Relaxed structures from a DFT study of an O vacancy holding one H in amorphous In-Ga-Zn oxide (In:Ga:Zn = 2:1:2)

They can include metastable forms and reference structures, such as a clean host or a free molecule. Learned potentials proposed many of the starting structures, and made any amorphous part.

A periodic cell (Ga14HIn28O90Zn28, charge +1), relaxed in r2SCAN:
161
Lattice="12.712 0 0 0 12.712 0 0 0 12.712" pbc="T T T"
O 2.604 2.531 0.047
In 6.547 3.511 0.039
Ga 1.844 4.264 0.027
O 11.893 8.232 0.182
In 9.046 5.656 0.417
O 8.91 7.868 0.388
In 0.255 11.823 0.415
O 7.923 2.025 0.492
O 10.216 0.638 0.665
O 10.025 3.616 0.748
O 0.439 5.554 0.695
Zn 11.904 3.85 0.842
Zn 3.678 6.326 0.781
In 1.197 8.786 0.916
O 5.244 2.075 1.045
O 7.393 11.728 1.005
O 5.494 6.503 1.32
Zn 5.769 8.417 1.285
Zn 3.636 11.238 1.414
H 11.59 11.171 1.427
O 2.799 4.766 1.646
Ga 10.533 8.16 1.607
Zn 6.393 0.59 1.747
O 0.151 0.87 1.665
O 7.457 4.593 1.743
O 1.756 10.746 1.744
O 10.464 6.333 1.865
Zn 3.8 3.081 1.962
O 4.311 9.509 2.036
Zn 8.203 10.478 2.349
In 8.744 2.925 2.374
In 11.108 0.15 2.517
O 1.715 7.476 2.527
O 12.624 3.556 2.648
O 11.999 9.048 2.693
O 4.892 12.149 2.693
Ga 0.99 2.024 2.792
In 1.123 5.353 2.845
Ga 6.143 5.583 2.772
O 6.787 9.253 2.758
O 2.758 1.859 2.981
O 9.475 8.868 3.118
O 9.527 11.626 3.091
O 7.259 1.628 3.299
O 5.153 4.022 3.343
In 3.415 8.352 3.517
Ga 5.597 10.581 3.482
Zn 1.37 10.792 3.617
O 10.012 1.532 3.705
Zn 10.629 5.962 3.721
O 9.643 4.257 3.767
Zn 3.661 0.441 3.947
Ga 0.258 8.029 3.871
O 4.607 6.739 4.005
Zn 7.909 8.2 4.038
O 7.243 6.319 4.126
O 12.482 6.303 4.131
O 12.281 11.677 4.094
Ga 5.964 2.589 4.268
In 10.738 10.195 4.269
In 8.446 0.186 4.53
O 0.285 1.754 4.543
O 2.108 4.541 4.497
O 6.978 11.355 4.536
Zn 3.886 4.995 4.628
O 1.675 9.048 4.595
In 11.122 3.017 4.67
O 4.515 9.732 4.698
O 2.267 12.089 4.785
O 4.872 1.404 5.088
Ga 0.64 0.079 5.211
In 8.336 4.952 5.417
O 6.827 3.501 5.586
O 11.949 8.763 5.563
Zn 1.457 3.323 5.685
O 10.056 6.271 5.656
In 5.811 7.099 5.76
O 9.6 11.302 5.77
O 7.354 8.637 5.926
O 9.557 3.45 6.337
O 12.26 3.666 6.271
O 4.564 5.367 6.419
O 7.726 0.603 6.518
Zn 1.091 8.744 6.476
In 7.506 10.74 6.507
Zn 5.741 0.646 6.629
Ga 10.921 7.622 6.568
In 4.023 10.126 6.617
O 12.636 12.704 6.875
Zn 10.64 12.303 7.011
O 7.305 5.93 7.087
O 4.667 8.18 7.138
O 1.786 2.221 7.183
O 2.115 10.158 7.339
O 5.49 11.454 7.274
In 5.837 3.982 7.36
In 10.76 4.731 7.438
Zn 8.667 2.097 7.454
O 9.703 8.608 7.484
O 1.698 7.375 7.679
Zn 7.995 7.686 7.653
O 4.907 2.074 7.923
In 12.488 2.135 7.869
O 10.459 1.339 7.971
O 11.584 6.632 7.993
In 3.735 6.538 8.05
Ga 3.122 1.645 8.274
In 1.002 11.735 8.415
O 8.115 10.544 8.506
O 2.941 12.553 8.483
O 7.406 3.104 8.646
In 0.704 5.819 8.745
O 10.92 11.358 8.688
O 2.588 4.932 8.8
Ga 9.849 9.897 8.787
O 12.241 4.015 8.935
Zn 2.205 9.002 9.068
Zn 4.598 11.717 9.142
O 5.431 5.15 9.152
O 9.622 5.077 9.166
O 0.527 9.98 9.411
O 0.165 0.815 9.543
Zn 6.262 1.84 9.565
In 7.568 5.164 9.588
O 8.068 7.339 9.672
Zn 10.225 6.933 9.755
O 3.454 7.652 9.833
Zn 7.626 11.867 9.805
In 10.768 0.398 9.948
O 5.926 0.029 10.077
O 2.938 2.192 10.065
O 3.659 10.271 10.08
In 3.917 4.098 10.2
O 10.521 8.89 10.243
Zn 10.987 4.127 10.477
O 0.443 6.749 10.635
O 8.838 0.372 10.768
O 10.655 2.32 10.943
Ga 12.062 9.875 10.852
O 5.389 2.803 11.106
Zn 2.268 6.87 11.119
In 1.129 1.818 11.157
Zn 4.305 8.74 11.188
O 7.964 10.554 11.338
Zn 2.549 11.147 11.29
In 7.948 8.498 11.389
O 10.615 5.801 11.531
O 11.27 11.475 11.524
O 7.646 4.938 11.676
O 3.123 5.22 11.759
O 1.729 0.003 11.931
O 0.281 3.528 11.901
O 0.913 10.071 11.981
In 4.135 1.275 12.062
O 5.952 8.982 12.119
Ga 12.156 6.544 12.182
Zn 6.165 11.024 12.289
Ga 9.574 2.06 12.364
In 9.223 11.818 12.427
O 4.393 11.913 12.437
O 2.923 7.942 12.637

A periodic cell (Ga14HIn28O90Zn28, charge +1), relaxed in HSE06:
161
Lattice="12.712 0 0 0 12.712 0 0 0 12.712" pbc="T T T"
O 2.628 2.472 0.006
In 6.572 3.508 0.043
Ga 1.862 4.211 0.016
O 11.899 8.117 0.313
In 9.058 5.651 0.415
O 8.911 7.838 0.363
In 0.242 11.799 0.448
O 7.949 2.041 0.482
O 10.216 0.646 0.662
O 0.465 5.51 0.66
O 10.039 3.621 0.765
Zn 11.929 3.821 0.804
Zn 3.672 6.305 0.774
In 1.18 8.745 0.925
O 7.45 11.743 1.01
O 5.277 2.126 1.082
Zn 5.741 8.417 1.313
O 5.474 6.503 1.363
Zn 3.635 11.23 1.37
H 11.536 11.157 1.403
O 2.804 4.735 1.627
Ga 10.517 8.123 1.648
O 0.145 0.818 1.702
O 7.46 4.585 1.744
O 1.745 10.71 1.717
Zn 6.365 0.567 1.773
O 10.378 6.313 1.921
Zn 3.824 3.091 2.018
O 4.283 9.506 2.049
Zn 8.208 10.476 2.344
In 8.739 2.922 2.374
In 11.077 0.139 2.511
O 1.714 7.46 2.531
O 12.677 3.555 2.583
O 4.884 12.14 2.71
Ga 0.983 2.019 2.773
In 1.133 5.337 2.822
Ga 6.16 5.563 2.776
O 11.961 9.05 2.752
O 6.766 9.277 2.768
O 2.746 1.855 2.974
O 9.444 8.881 3.109
O 9.518 11.626 3.124
O 7.263 1.634 3.307
O 5.162 4.035 3.385
In 3.402 8.359 3.526
Ga 5.581 10.587 3.499
Zn 1.344 10.787 3.592
O 9.996 1.511 3.713
Zn 10.649 5.894 3.743
O 9.628 4.213 3.8
Ga 0.249 8.011 3.868
Zn 3.654 0.446 3.952
Zn 7.881 8.201 4.031
O 7.232 6.313 4.136
O 12.492 6.284 4.107
O 4.585 6.77 4.056
O 12.253 11.674 4.075
Ga 5.978 2.59 4.289
In 10.728 10.187 4.267
In 8.432 0.173 4.534
O 0.248 1.779 4.52
O 2.112 4.551 4.486
O 1.66 9.04 4.575
O 6.963 11.36 4.559
In 11.045 2.96 4.745
Zn 3.88 5.022 4.662
O 4.483 9.752 4.703
O 2.224 12.109 4.74
Ga 0.603 0.096 5.15
O 4.885 1.398 5.085
In 8.329 4.958 5.429
Zn 1.408 3.321 5.638
O 6.829 3.513 5.602
O 11.949 8.748 5.577
O 10.067 6.238 5.679
In 5.806 7.094 5.774
O 9.6 11.27 5.786
O 7.336 8.633 5.93
O 12.229 3.654 6.27
O 9.545 3.464 6.371
Zn 1.111 8.742 6.449
O 7.742 0.617 6.508
O 4.566 5.377 6.456
In 7.508 10.722 6.498
Zn 5.752 0.635 6.627
Ga 10.923 7.609 6.567
In 4.069 10.116 6.632
O 12.626 0.014 6.823
Zn 10.646 12.286 7.019
O 7.294 5.938 7.081
O 1.777 2.248 7.163
O 4.679 8.178 7.159
O 2.141 10.169 7.305
O 5.511 11.442 7.282
In 5.859 4.005 7.374
In 10.761 4.754 7.439
Zn 8.668 2.098 7.475
O 9.698 8.565 7.496
O 1.707 7.415 7.711
Zn 7.975 7.685 7.674
O 4.926 2.111 7.904
In 12.495 2.168 7.877
O 10.477 1.333 7.963
O 11.614 6.63 7.98
In 3.754 6.548 8.081
Ga 3.14 1.698 8.23
In 1.074 11.825 8.28
O 2.991 12.599 8.401
O 8.122 10.523 8.484
O 7.415 3.127 8.662
O 10.954 11.323 8.688
O 2.595 4.977 8.831
In 0.711 5.838 8.755
Ga 9.846 9.889 8.754
O 12.238 4.043 8.918
Zn 2.266 9.016 9.007
O 5.446 5.144 9.175
O 9.617 5.111 9.153
Zn 4.585 11.746 9.177
O 0.183 0.838 9.504
O 0.734 10.236 9.541
Zn 6.258 1.86 9.566
In 7.579 5.164 9.614
O 8.071 7.348 9.709
Zn 10.23 6.948 9.772
O 3.478 7.676 9.846
Zn 7.629 11.843 9.786
In 10.786 0.413 9.93
O 5.954 0.04 10.039
O 2.943 2.219 10.013
O 3.65 10.313 10.116
In 3.926 4.091 10.201
O 10.611 8.91 10.181
Zn 10.976 4.129 10.451
O 0.462 6.752 10.638
O 8.851 0.348 10.709
Ga 12.031 9.998 10.761
O 10.618 2.332 10.922
Zn 2.176 11.012 11.042
In 1.192 1.763 11.14
O 5.395 2.805 11.125
Zn 2.299 6.845 11.106
Zn 4.267 8.796 11.231
O 7.98 10.535 11.341
In 7.894 8.489 11.423
O 10.631 5.789 11.53
O 11.252 11.548 11.491
O 7.655 4.937 11.689
O 3.133 5.191 11.759
O 0.319 3.454 11.892
O 1.675 12.628 11.896
O 0.743 9.996 12.027
In 4.207 1.282 12.113
O 5.938 8.994 12.148
Ga 12.178 6.521 12.178
Zn 6.207 11.035 12.311
Ga 9.603 2.087 12.382
In 9.218 11.857 12.389
O 4.534 12.007 12.532
O 2.905 7.931 12.638

A periodic cell (Ga14HIn28O90Zn28, charge +1), relaxed in r2SCAN:
161
Lattice="12.712 0 0 0 12.712 0 0 0 12.712" pbc="T T T"
In 6.538 3.434 0.034
O 2.551 2.576 0.09
Ga 1.845 4.321 0.057
In 8.991 5.591 0.343
In 0.463 11.899 0.344
O 7.922 1.963 0.556
O 0.375 5.623 0.731
O 10.231 0.47 0.765
O 10.001 3.587 0.751
Zn 11.877 3.83 0.768
Zn 3.701 6.368 0.821
Ga 10.047 8.484 0.812
In 1.211 8.859 1.006
O 7.389 11.711 1.021
O 5.219 2.058 1.055
O 5.526 6.535 1.327
Zn 5.922 8.42 1.271
Zn 3.728 11.242 1.466
Zn 6.461 0.593 1.724
O 0.137 0.708 1.718
O 7.435 4.578 1.731
O 2.787 4.811 1.671
O 10.133 6.833 1.784
O 1.832 10.859 1.765
Zn 3.786 3.1 1.972
Zn 8.506 10.343 1.996
O 4.479 9.521 2.051
In 8.739 2.952 2.389
O 12.665 3.512 2.541
O 1.763 7.509 2.545
In 11.07 0.167 2.642
O 7.042 9.28 2.713
O 4.969 12.153 2.722
Ga 0.998 1.985 2.763
In 1.083 5.383 2.834
Ga 6.144 5.601 2.786
O 12.335 9.43 2.841
O 2.761 1.806 2.935
H 9.961 8.295 3.118
O 9.603 11.474 3.154
O 7.273 1.627 3.311
O 5.137 4.023 3.332
Ga 5.752 10.582 3.443
In 3.496 8.38 3.514
Zn 10.52 6.163 3.578
Zn 1.243 10.764 3.62
O 9.98 1.569 3.746
O 9.711 4.362 3.697
Zn 3.677 0.397 3.933
Ga 0.326 8.102 3.897
O 12.381 6.407 3.971
O 4.635 6.716 3.988
O 9.744 8.48 4.049
O 7.258 6.343 4.13
Ga 5.956 2.582 4.249
Zn 7.816 8.289 4.197
O 12.252 11.831 4.187
In 8.442 0.151 4.538
O 0.309 1.804 4.53
O 2.053 4.613 4.508
In 10.851 10.261 4.484
Zn 3.857 4.997 4.598
O 7.005 11.35 4.615
In 11.12 3.086 4.668
O 1.816 9.026 4.668
O 4.676 9.702 4.675
O 2.266 12.06 4.776
O 4.844 1.422 5.076
Ga 0.71 0.155 5.269
In 8.359 4.959 5.387
O 6.835 3.507 5.547
Zn 1.452 3.354 5.682
O 12.074 8.752 5.653
O 10.125 6.176 5.77
In 5.774 7.065 5.791
O 9.627 11.386 5.853
O 7.258 8.672 6.042
O 9.561 3.423 6.294
O 12.261 3.683 6.286
O 4.516 5.335 6.409
O 7.698 0.602 6.53
Zn 1.163 8.722 6.522
In 3.999 10.121 6.537
Zn 5.715 0.642 6.605
Ga 10.96 7.609 6.577
In 7.5 10.785 6.59
O 12.668 0.023 6.922
O 7.292 5.899 7.035
O 1.786 2.209 7.146
O 4.561 8.154 7.09
Zn 10.664 12.369 7.082
In 5.82 3.967 7.315
O 5.454 11.452 7.259
Zn 8.652 2.094 7.419
In 10.738 4.738 7.442
O 9.738 8.685 7.4
O 2.133 10.172 7.386
Zn 8.057 7.661 7.562
O 1.686 7.347 7.729
O 4.882 2.069 7.901
In 12.496 2.146 7.872
O 10.449 1.379 8.049
In 3.696 6.515 8.056
O 11.55 6.648 8.074
Ga 3.102 1.647 8.274
In 0.987 11.7 8.486
O 2.92 12.566 8.546
O 7.381 3.083 8.611
O 8.201 10.613 8.553
O 2.558 4.923 8.833
In 0.674 5.812 8.783
Ga 9.932 9.908 8.771
O 10.999 11.392 8.755
O 12.223 3.994 8.956
O 5.419 5.13 9.122
Zn 2.242 9.001 9.094
Zn 4.621 11.716 9.107
O 9.617 5.018 9.196
Zn 6.193 1.853 9.532
In 7.554 5.107 9.546
O 8.042 7.28 9.505
O 0.554 9.932 9.507
O 0.178 0.829 9.57
Zn 10.203 6.918 9.781
O 3.477 7.632 9.855
Zn 7.696 11.938 9.873
O 5.971 0.032 10.031
In 10.821 0.415 9.999
O 2.914 2.252 10.041
O 3.708 10.262 10.048
In 3.921 4.122 10.216
O 10.533 8.889 10.222
Zn 10.945 4.073 10.491
O 0.466 6.786 10.648
O 8.983 0.295 10.982
In 7.66 8.553 11.049
Ga 12.144 9.71 10.998
In 1.126 1.918 11.111
O 10.745 2.269 11.084
O 5.34 2.759 11.112
Zn 2.283 6.876 11.146
Zn 4.221 8.757 11.247
O 7.904 10.564 11.298
Zn 2.703 11.19 11.308
O 10.641 5.772 11.541
O 7.634 4.788 11.615
O 11.462 11.373 11.734
O 3.151 5.241 11.794
O 1.893 0.121 11.855
O 0.303 3.629 11.873
O 1.089 10.114 12.043
In 4.051 1.279 12.104
O 5.884 9.023 12.107
Ga 12.159 6.578 12.163
Zn 6.186 11.07 12.304
Ga 9.546 1.842 12.395
O 4.402 11.912 12.442
In 9.377 11.516 12.502
O 8.657 7.644 12.563
O 2.904 7.956 12.681
O 11.861 8.379 12.653

A periodic cell (Ga14HIn28O90Zn28, charge +1), relaxed in HSE06:
161
Lattice="12.712 0 0 0 12.712 0 0 0 12.712" pbc="T T T"
In 6.562 3.426 0.037
O 2.569 2.565 0.067
Ga 1.853 4.306 0.053
In 9.02 5.588 0.345
In 0.465 11.875 0.337
O 7.939 1.968 0.556
Zn 11.886 3.811 0.716
O 0.418 5.621 0.686
O 10.231 0.44 0.766
O 10.006 3.593 0.759
Zn 3.736 6.334 0.794
Ga 10.09 8.482 0.808
In 1.3 8.835 0.933
O 7.387 11.729 1.009
O 5.24 2.085 1.079
Zn 5.871 8.432 1.296
O 5.537 6.536 1.36
Zn 3.715 11.236 1.481
O 0.13 0.648 1.739
O 7.448 4.568 1.732
O 2.802 4.81 1.657
O 1.803 10.821 1.741
Zn 6.46 0.591 1.751
O 10.114 6.844 1.806
Zn 3.79 3.112 2.007
Zn 8.458 10.376 2.028
O 4.421 9.504 2.068
In 8.747 2.95 2.382
O 0.042 3.515 2.429
O 1.734 7.541 2.515
In 11.047 0.157 2.645
Ga 0.988 1.968 2.731
O 6.997 9.302 2.732
O 4.957 12.144 2.732
In 1.093 5.384 2.801
Ga 6.166 5.578 2.785
O 2.75 1.8 2.917
O 12.254 9.474 2.914
H 9.933 8.245 3.141
O 9.57 11.492 3.174
O 7.282 1.64 3.321
O 5.145 4.034 3.356
In 3.461 8.388 3.544
Ga 5.726 10.591 3.48
Zn 10.534 6.117 3.57
Zn 1.175 10.768 3.598
O 9.965 1.558 3.748
O 9.706 4.331 3.721
Zn 3.658 0.408 3.941
O 12.388 6.405 3.926
Ga 0.292 8.111 3.869
O 4.605 6.748 4.031
O 9.697 8.495 4.048
O 7.24 6.334 4.14
Zn 7.785 8.291 4.203
O 12.187 11.861 4.207
Ga 5.969 2.59 4.263
In 8.432 0.142 4.548
O 0.269 1.833 4.5
O 2.047 4.625 4.486
In 10.827 10.251 4.478
Zn 3.846 5.02 4.616
O 1.774 9.016 4.649
O 6.987 11.36 4.643
In 11.04 3.04 4.743
O 4.62 9.736 4.685
O 2.2 12.091 4.713
O 4.858 1.416 5.066
Ga 0.665 0.179 5.24
In 8.351 4.973 5.401
Zn 1.398 3.359 5.636
O 6.833 3.524 5.56
O 12.05 8.74 5.668
O 10.125 6.162 5.772
In 5.772 7.042 5.802
O 9.62 11.37 5.864
O 7.231 8.676 6.052
O 9.538 3.442 6.327
O 12.227 3.666 6.291
O 4.513 5.326 6.435
O 7.713 0.617 6.522
Zn 1.155 8.735 6.508
Zn 5.73 0.634 6.593
Ga 10.94 7.605 6.581
In 4.05 10.087 6.582
In 7.515 10.775 6.595
O 12.681 0.035 6.917
O 7.281 5.91 7.03
O 1.78 2.243 7.133
O 4.583 8.132 7.104
Zn 10.678 12.355 7.087
In 5.835 3.975 7.33
O 5.474 11.444 7.265
Zn 8.65 2.096 7.445
O 9.723 8.653 7.439
O 2.165 10.173 7.366
In 10.731 4.748 7.455
Zn 8.02 7.673 7.593
O 1.683 7.348 7.712
O 4.892 2.079 7.888
In 12.509 2.159 7.881
O 10.466 1.384 8.041
In 3.676 6.518 8.045
O 11.55 6.64 8.067
Ga 3.107 1.672 8.239
In 1.031 11.725 8.446
O 2.937 12.592 8.521
O 7.382 3.09 8.632
O 8.202 10.602 8.55
In 0.669 5.829 8.777
Ga 9.929 9.903 8.78
O 10.97 11.4 8.77
O 12.22 4.011 8.94
O 2.555 4.963 8.873
O 5.435 5.106 9.141
Zn 2.245 9.018 9.079
Zn 4.638 11.742 9.104
O 9.606 5.033 9.2
Zn 6.173 1.861 9.542
O 8.014 7.281 9.537
O 0.574 9.989 9.481
O 0.185 0.841 9.561
In 7.556 5.104 9.577
Zn 10.203 6.926 9.789
O 3.486 7.653 9.825
Zn 7.718 11.92 9.887
O 6.003 0.031 10.026
In 10.833 0.431 9.984
O 2.919 2.274 9.999
O 3.725 10.285 10.044
In 3.93 4.111 10.211
O 10.578 8.893 10.215
Zn 10.947 4.071 10.481
O 0.497 6.804 10.631
O 9.025 0.259 10.995
Ga 12.173 9.73 10.97
In 1.171 1.909 11.09
O 10.718 2.271 11.079
O 5.337 2.75 11.138
Zn 2.328 6.834 11.106
In 7.657 8.538 11.091
Zn 4.24 8.765 11.216
O 7.924 10.541 11.305
Zn 2.712 11.213 11.295
O 10.673 5.766 11.545
O 7.638 4.796 11.636
O 0.333 3.604 11.843
O 3.172 5.213 11.79
O 11.492 11.357 11.751
O 1.873 0.117 11.859
O 1.116 10.099 12.01
Ga 12.193 6.584 12.142
O 5.888 9.025 12.12
In 4.08 1.29 12.161
Zn 6.196 11.076 12.308
Ga 9.544 1.796 12.389
O 8.717 7.63 12.544
In 9.413 11.468 12.503
O 4.399 11.934 12.459
O 2.954 7.925 12.641
O 11.904 8.367 12.674
